Relaxed surfaces of Sc5Bi4Te (I4/m)

Miller indices refer to the conventional cell with roughly a = 9.3 Å, c = 5.9 Å. A slab's termination, or an adsorbate's site, needn't be the most stable one. Unless it was free, the lattice is the bulk crystal's, which may come from another functional.

A (310) slab (16 Bi, 20 Sc and 4 Te atoms), relaxed in PBEsol:
40
Lattice="5.9122 0 0 2.9561 14.7821 0 0 0 23.7841" pbc="T T F"
Bi 5.912 2.972 7.233
Bi 2.956 5.91 7.24
Bi 5.912 8.884 7.206
Bi 5.912 14.759 7.224
Te 2.956 11.832 7.35
Sc 5.912 0.038 7.69
Sc 2.956 2.951 7.667
Sc 5.912 5.918 7.688
Sc 2.956 8.84 7.672
Sc 5.912 11.826 7.713
Sc 2.956 0.003 10.281
Sc 5.912 2.96 10.272
Sc 2.956 5.909 10.266
Sc 5.912 8.865 10.256
Sc 2.956 11.836 10.309
Bi 5.912 0.005 10.547
Bi 2.956 2.962 10.537
Te 5.912 5.915 10.524
Bi 2.956 8.867 10.521
Bi 5.912 11.823 10.556
Bi 5.912 2.951 13.247
Bi 2.956 5.908 13.237
Bi 5.912 8.872 13.228
Bi 2.956 11.828 13.263
Te 5.912 14.779 13.26
Sc 5.912 0.004 13.518
Sc 2.956 2.952 13.512
Sc 5.912 5.91 13.503
Sc 2.956 8.859 13.475
Sc 5.912 11.83 13.528
Sc 5.912 2.962 16.117
Sc 2.956 5.875 16.094
Sc 5.912 8.868 16.071
Sc 2.956 11.855 16.112
Sc 5.912 14.776 16.096
Te 2.956 8.863 16.434
Bi 0 0.003 16.544
Bi 2.956 2.94 16.551
Bi 5.912 5.936 16.56
Bi 5.912 11.811 16.578

A (001) slab (16 Bi, 20 Sc and 4 Te atoms), relaxed in PBEsol:
40
Lattice="9.349 0 0 0 9.349 0 0 0 23.7684" pbc="T T F"
Bi 3.73 1.874 7.211
Bi 7.475 3.73 7.211
Bi 1.874 5.619 7.211
Bi 5.619 7.475 7.211
Te 0 0 7.354
Sc 6.52 0.941 7.682
Sc 0.941 2.829 7.682
Sc 4.674 4.674 7.661
Sc 8.408 6.52 7.682
Sc 2.829 8.408 7.682
Sc 0 0 10.314
Sc 3.736 1.872 10.256
Sc 7.477 3.736 10.256
Sc 1.872 5.613 10.256
Sc 5.613 7.477 10.256
Bi 6.544 0.934 10.539
Bi 0.934 2.805 10.539
Te 4.674 4.674 10.493
Bi 8.415 6.544 10.539
Bi 2.805 8.415 10.539
Bi 3.741 1.87 13.229
Bi 7.479 3.741 13.229
Bi 1.87 5.608 13.229
Bi 5.608 7.479 13.229
Te 0 0 13.276
Sc 6.546 0.939 13.512
Sc 0.939 2.803 13.512
Sc 4.674 4.674 13.454
Sc 8.41 6.546 13.512
Sc 2.803 8.41 13.512
Sc 0 0 16.108
Sc 3.733 1.846 16.086
Sc 7.503 3.733 16.086
Sc 1.846 5.616 16.086
Sc 5.616 7.503 16.086
Te 4.674 4.674 16.414
Bi 6.548 0.944 16.557
Bi 0.944 2.801 16.557
Bi 8.405 6.548 16.557
Bi 2.801 8.405 16.557
